Relaxed structures: Rb3Cl2Br

In Rb3Cl2Br, one Br atom in 4 was replaced by S or Se. All runs used one cell of 24 atoms, in which the atoms and the lattice relaxed.

S substituting for Br in Rb3Cl2Br (P-6m2), 1 in 4, spin-polarized, relaxed in PBE (VASP):
{"group": "P-6m2", "cell": {"a": 9.289, "c": 12.563}, "sites": [["Br", "3j", 0.0006, 0.5003, 0], ["Cl", "2i", "2/3", "1/3", 0.3346], ["Cl", "6n", 0.167, 0.3339, 0.3361], ["Rb", "1d", "1/3", "2/3", 0.5], ["Rb", "2h", "1/3", "2/3", 0.175], ["Rb", "3k", 0.3343, 0.1671, 0.5], ["Rb", "6n", 0.3297, 0.1649, 0.1744], ["S", "1a", 0, 0, 0]]}

Se substituting for Br in Rb3Cl2Br (P-6m2), 1 in 4, spin-polarized, relaxed in PBE (VASP):
{"group": "P-6m2", "cell": {"a": 9.31, "c": 12.616}, "sites": [["Br", "3j", 0.5003, 0.0005, 0], ["Cl", "2i", "2/3", "1/3", 0.3371], ["Cl", "6n", 0.1672, 0.3345, 0.3363], ["Rb", "1d", "1/3", "2/3", 0.5], ["Rb", "2h", "1/3", "2/3", 0.1741], ["Rb", "3k", 0.3327, 0.1663, 0.5], ["Rb", "6n", 0.3345, 0.1673, 0.1771], ["Se", "1a", 0, 0, 0]]}
